Relaxed structures from a DFT study of a vacancy of O at the 180° domain wall on (010) in polar orthorhombic (Pca21) Hf0.5Zr0.5O2

They can include metastable forms and reference structures, such as a clean host or a free molecule. Learned potentials proposed many of the starting structures, and made any amorphous part.

The defect with the wall at one place (Hf36O143Zr36), relaxed in r2SCAN+rVV10:
215
Lattice="5.0629 5.2509 0 -5.0629 5.2509 0 -0.0001 0.0004 45.5355" pbc="T T T"
O -1.295 4.099 0.021
O 3.768 4.099 0.021
O -3.848 6.315 0.023
O 1.215 6.315 0.023
Hf 0.008 2.554 1.213
Zr -2.482 5.344 1.239
Zr 2.582 5.344 1.239
Hf 0.008 7.805 1.213
O 1.735 1.955 2.243
O 1.735 7.206 2.244
O -0.793 6.061 2.284
O 4.27 6.061 2.283
O -0.868 3.468 2.803
O -0.868 8.719 2.802
O -3.402 4.545 2.852
O 1.661 4.545 2.852
Zr -2.586 2.797 3.891
Zr 2.477 2.797 3.891
Hf -0.056 5.133 3.91
Hf -0.056 10.384 3.91
O -1.295 1.459 4.907
O -3.842 6.477 4.904
O 1.221 6.477 4.904
O -1.295 6.71 4.907
O 1.22 3.861 5.262
O -1.295 4.074 5.261
O 3.768 4.074 5.26
O 1.22 9.112 5.262
Hf -0.04 2.495 6.261
Zr -2.57 5.437 6.268
Zr 2.493 5.437 6.268
Hf -0.04 7.745 6.261
O 1.778 1.979 7.245
O 1.778 7.23 7.245
O -0.743 6.002 7.272
O 4.32 6.002 7.272
O -0.75 3.378 7.946
O -0.75 8.629 7.946
O -3.292 4.603 7.973
O 1.771 4.603 7.973
Zr -2.58 2.817 8.952
Zr 2.483 2.817 8.952
Hf -0.049 5.115 8.96
Hf -0.049 10.366 8.96
O -1.302 1.434 9.937
O -3.848 6.501 9.935
O 1.214 6.501 9.935
O -1.302 6.685 9.937
O 1.215 3.876 10.327
O -1.301 4.059 10.325
O 3.762 4.059 10.325
O 1.215 9.127 10.327
Hf -0.048 2.488 11.301
Zr -2.579 5.443 11.308
Zr 2.485 5.443 11.308
Hf -0.048 7.739 11.301
O 1.78 1.983 12.283
O -0.74 5.998 12.309
O 4.324 5.997 12.309
O 1.781 7.234 12.282
O -0.739 3.372 12.995
O -3.281 4.609 13.023
O 1.782 4.609 13.023
O -0.738 8.623 12.996
Zr -2.578 2.818 13.994
Zr 2.486 2.817 13.995
Hf -0.047 5.114 14.001
Hf -0.046 10.365 14.002
O -1.301 1.434 14.979
O -3.846 6.499 14.983
O 1.215 6.501 14.979
O -1.302 6.686 14.981
O 1.216 3.871 15.369
O -1.301 4.062 15.363
O 3.763 4.061 15.366
O 1.217 9.125 15.371
Hf -0.051 2.489 16.342
Hf -0.049 7.742 16.345
Zr -2.579 5.438 16.355
Zr 2.483 5.441 16.352
O 1.762 7.224 17.34
O 1.753 1.966 17.352
O -0.759 6.01 17.36
O 4.305 6.007 17.363
O -0.754 3.382 18.017
O -0.746 8.632 18.029
O -3.287 4.609 18.066
O 1.779 4.596 18.051
Zr -2.561 2.807 19.04
Zr 2.504 2.805 19.037
Hf -0.034 5.114 19.032
Hf -0.035 10.376 19.042
O -1.282 6.697 20.047
O -1.285 1.46 20.052
O -3.849 6.467 20.108
O 1.225 6.465 20.06
O 1.227 3.824 20.376
O -1.284 4.103 20.38
O 3.769 4.098 20.384
O 1.215 9.069 20.396
Hf -0.035 2.507 21.421
Zr -2.59 5.406 21.417
Zr 2.472 5.411 21.404
Hf -0.081 7.762 21.396
O 4.138 6.133 22.521
O 1.566 7.103 22.512
O -1.015 6.171 22.599
O -0.863 3.467 22.981
O 1.65 4.47 22.973
O -3.385 4.591 23.032
O -0.855 8.719 22.985
Zr -2.491 7.902 24.007
Zr -2.491 2.7 24.062
Hf 0.009 5.178 24.076
Hf 0.001 10.453 24.075
O 1.228 3.666 25.247
O -1.295 1.484 25.278
O -1.293 4.177 25.298
O 3.765 4.179 25.302
O -3.838 6.383 25.291
O 1.22 6.371 25.294
O -1.301 6.724 25.306
O 1.218 8.933 25.264
Hf -0.08 2.693 26.495
Zr -2.654 5.145 26.524
Zr 2.407 5.132 26.516
Hf -0.1 7.947 26.497
O -1.813 3.292 27.523
O -1.816 8.544 27.535
O 0.707 4.434 27.555
O 0.712 9.69 27.562
O 0.789 1.776 28.082
O -1.747 5.947 28.142
O 3.317 5.95 28.131
O 0.78 7.03 28.085
Hf -0.028 0.11 29.19
Hf -0.025 5.36 29.189
Zr -2.558 7.693 29.18
Zr 2.502 7.696 29.168
O 1.212 3.784 30.185
O -1.303 4.016 30.184
O 3.76 4.016 30.188
O 1.213 9.035 30.187
O -1.304 1.383 30.541
O -3.852 6.419 30.542
O 1.212 6.419 30.541
O -1.301 6.631 30.547
Hf -0.043 2.748 31.541
Zr -2.575 5.055 31.548
Zr 2.488 5.057 31.549
Hf -0.041 7.999 31.543
O -1.859 3.263 32.527
O -1.859 8.514 32.527
O 0.661 4.491 32.552
O 0.663 9.741 32.554
O 0.668 1.863 33.226
O 0.669 7.113 33.227
O -1.854 5.889 33.254
O 3.211 5.89 33.253
Hf -0.033 0.126 34.24
Hf -0.034 5.377 34.24
Zr -2.566 7.677 34.232
Zr 2.497 7.677 34.233
O 1.219 3.806 35.22
O -1.297 3.993 35.219
O 3.766 3.994 35.219
O 1.219 9.057 35.22
O -1.298 1.368 35.606
O -3.844 6.431 35.605
O 1.219 6.431 35.605
O -1.298 6.619 35.606
Hf -0.033 2.752 36.583
Zr -2.566 5.051 36.591
Zr 2.497 5.051 36.59
Hf -0.034 8.002 36.583
O -1.852 3.264 37.572
O 0.669 4.487 37.599
O -1.853 8.515 37.572
O 0.669 9.738 37.599
O 0.661 1.865 38.272
O -1.86 5.888 38.298
O 3.203 5.888 38.298
O 0.661 7.115 38.272
Hf -0.043 0.121 39.281
Hf -0.043 5.372 39.281
Zr -2.576 7.681 39.275
Zr 2.486 7.681 39.275
O 1.211 3.792 40.284
O -1.304 4.007 40.283
O 3.759 4.007 40.283
O 1.211 9.043 40.284
O -1.306 1.391 40.64
O -3.852 6.407 40.637
O 1.211 6.407 40.637
O -1.305 6.642 40.64
Hf -0.027 2.732 41.633
Hf -0.027 7.983 41.633
Zr -2.56 5.07 41.652
Zr 2.503 5.07 41.652
O -1.74 3.324 42.694
O 0.789 4.396 42.744
O -1.74 8.575 42.695
O 0.79 9.647 42.744
O 0.712 1.804 43.259
O -1.816 5.913 43.299
O 3.247 5.913 43.299
O 0.711 7.055 43.259
Zr 2.398 2.523 44.303
Hf -0.091 5.312 44.329
Hf 4.972 5.312 44.328
Zr 2.398 7.774 44.303
O -1.3 1.552 45.521
O 1.214 3.767 45.524
O -1.3 6.803 45.521
O 1.214 9.018 45.525

The defect with the wall at one place (Hf36O143Zr36), relaxed in r2SCAN+rVV10:
215
Lattice="5.0629 5.2509 0 -5.0629 5.2509 0 -0.0001 0.0004 45.5355" pbc="T T T"
O -1.299 4.099 0.021
O 3.764 4.099 0.021
O -3.849 6.314 0.023
O 1.214 6.314 0.023
Hf 0.005 2.554 1.215
Zr -2.484 5.344 1.241
Zr 2.579 5.344 1.241
Hf 0.005 7.805 1.215
O 1.732 1.954 2.244
O 1.732 7.205 2.245
O -0.796 6.061 2.284
O 4.268 6.061 2.284
O -0.873 3.469 2.803
O -0.873 8.72 2.802
O -3.406 4.544 2.852
O 1.657 4.545 2.852
Zr -2.589 2.797 3.893
Zr 2.474 2.797 3.893
Hf -0.059 5.134 3.912
Hf -0.06 10.385 3.912
O -1.298 1.46 4.907
O -3.844 6.477 4.905
O 1.218 6.477 4.905
O -1.298 6.71 4.907
O 1.217 3.86 5.262
O -1.298 4.074 5.261
O 3.765 4.074 5.261
O 1.217 9.111 5.262
Hf -0.043 2.495 6.263
Zr -2.573 5.437 6.269
Zr 2.49 5.437 6.269
Hf -0.043 7.746 6.263
O 1.775 1.98 7.246
O 1.775 7.231 7.246
O -0.746 6.002 7.272
O 4.317 6.002 7.272
O -0.755 3.379 7.947
O -0.754 8.63 7.947
O -3.297 4.604 7.974
O 1.767 4.604 7.974
Zr -2.585 2.818 8.954
Zr 2.478 2.817 8.954
Hf -0.054 5.116 8.962
Hf -0.054 10.367 8.961
O -1.307 1.435 9.937
O -3.853 6.502 9.935
O 1.209 6.502 9.935
O -1.307 6.686 9.938
O 1.209 3.878 10.328
O -1.307 4.059 10.326
O 3.756 4.059 10.326
O 1.209 9.129 10.328
Hf -0.053 2.489 11.303
Zr -2.584 5.445 11.31
Zr 2.479 5.445 11.31
Hf -0.053 7.74 11.303
O 1.777 1.985 12.282
O -0.743 5.998 12.309
O 4.32 5.997 12.308
O 1.778 7.237 12.281
O -0.744 3.372 12.997
O -3.287 4.612 13.025
O 1.776 4.612 13.025
O -0.743 8.624 12.998
Zr -2.586 2.821 13.997
Zr 2.477 2.821 13.996
Hf -0.055 5.115 14.004
Hf -0.054 10.366 14.004
O 1.209 1.254 14.98
O -1.309 1.433 14.976
O 1.207 6.506 14.975
O -1.311 6.685 14.977
O 1.208 3.878 15.373
O -1.31 4.059 15.367
O 3.754 4.059 15.369
O 1.208 9.132 15.374
Hf -0.056 2.487 16.344
Hf -0.056 7.741 16.343
Zr -2.586 5.445 16.352
Zr 2.478 5.446 16.352
O 1.765 1.978 17.343
O -0.743 5.996 17.34
O 4.32 5.994 17.346
O 1.773 7.238 17.322
O -0.753 3.373 18.03
O -0.745 8.626 18.039
O -3.285 4.621 18.075
O 1.777 4.609 18.064
Zr -2.593 2.82 19.04
Zr 2.481 2.82 19.047
Hf -0.057 5.108 19.034
Hf -0.052 10.368 19.048
O -1.314 1.429 20.005
O 1.201 6.499 20.017
O -1.308 6.671 19.998
O 1.2 1.254 20.085
O 1.206 3.871 20.408
O -1.305 4.057 20.401
O 3.752 4.064 20.401
O 1.198 9.117 20.41
Hf -0.064 2.489 21.38
Zr -2.579 5.439 21.395
Zr 2.467 5.443 21.375
Hf -0.082 7.735 21.378
O -0.762 5.996 22.402
O 4.299 6.005 22.381
O 1.752 7.216 22.38
O -0.745 3.365 23.076
O 1.759 4.542 23.06
O -3.278 4.631 23.095
O -0.745 8.625 23.069
Zr 2.489 2.785 24.049
Zr -2.57 2.806 24.07
Hf -0.034 5.109 24.078
Hf -0.033 10.387 24.059
O -1.287 1.455 25.073
O -3.827 6.495 25.053
O 1.232 6.473 25.068
O -1.285 6.696 25.076
O 1.231 3.841 25.422
O -1.289 4.087 25.433
O 3.774 4.092 25.417
O 1.226 9.103 25.427
Hf -0.052 2.513 26.424
Zr -2.581 5.425 26.442
Zr 2.488 5.413 26.439
Hf -0.053 7.761 26.418
O 1.66 1.914 27.48
O -0.871 6.096 27.534
O 4.198 6.095 27.53
O 1.661 7.168 27.479
O -0.792 3.435 28.049
O -0.795 8.688 28.042
O -3.326 4.577 28.087
O 1.733 4.575 28.085
Zr -2.481 2.716 29.09
Zr 2.583 2.716 29.091
Hf 0.01 5.178 29.117
Hf 0.01 10.429 29.116
O -1.293 1.472 30.31
O 1.218 3.687 30.309
O -1.297 4.176 30.346
O 3.765 4.175 30.344
O -3.846 6.391 30.34
O 1.216 6.39 30.341
O -1.294 6.725 30.312
O 1.217 8.938 30.308
Hf -0.09 2.685 31.537
Hf -0.089 7.935 31.538
Zr -2.663 5.147 31.563
Zr 2.401 5.146 31.562
O -1.812 3.288 32.569
O 0.716 4.427 32.609
O -1.812 8.539 32.569
O 0.715 9.678 32.608
O 0.792 1.767 33.12
O 0.792 7.019 33.121
O -1.738 5.949 33.17
O 3.325 5.949 33.17
Hf -0.027 0.104 34.232
Hf -0.027 5.355 34.232
Zr -2.561 7.695 34.213
Zr 2.502 7.695 34.214
O 1.21 3.777 35.232
O -1.306 4.017 35.23
O 3.757 4.017 35.229
O 1.21 9.028 35.232
O -1.305 1.383 35.582
O -3.853 6.413 35.58
O 1.21 6.413 35.581
O -1.305 6.634 35.581
Hf -0.043 2.742 36.586
Zr -2.576 5.056 36.593
Zr 2.487 5.056 36.593
Hf -0.043 7.993 36.586
O -1.848 3.268 37.578
O 0.673 4.48 37.605
O -1.848 8.519 37.578
O 0.673 9.731 37.605
O 0.673 1.854 38.261
O -1.848 5.894 38.288
O 3.214 5.894 38.288
O 0.673 7.105 38.261
Hf -0.044 0.117 39.281
Hf -0.044 5.368 39.281
Zr -2.577 7.682 39.274
Zr 2.486 7.682 39.274
O 1.209 3.788 40.286
O -1.306 4.009 40.284
O 3.757 4.009 40.285
O 1.209 9.039 40.286
O -1.307 1.391 40.637
O -3.854 6.404 40.635
O 1.209 6.404 40.635
O -1.307 6.642 40.637
Hf -0.029 2.731 41.634
Hf -0.029 7.982 41.634
Zr -2.563 5.07 41.653
Zr 2.5 5.07 41.653
O -1.743 3.322 42.694
O 0.787 4.396 42.744
O -1.743 8.574 42.695
O 0.787 9.647 42.744
O 0.711 1.803 43.259
O -1.817 5.913 43.299
O 3.246 5.913 43.299
O 0.711 7.054 43.259
Zr 2.396 2.522 44.304
Hf -0.092 5.311 44.331
Hf 4.97 5.311 44.33
Zr 2.396 7.773 44.304
O -1.301 1.552 45.521
O 1.21 3.767 45.524
O -1.301 6.802 45.521
O 1.21 9.018 45.524
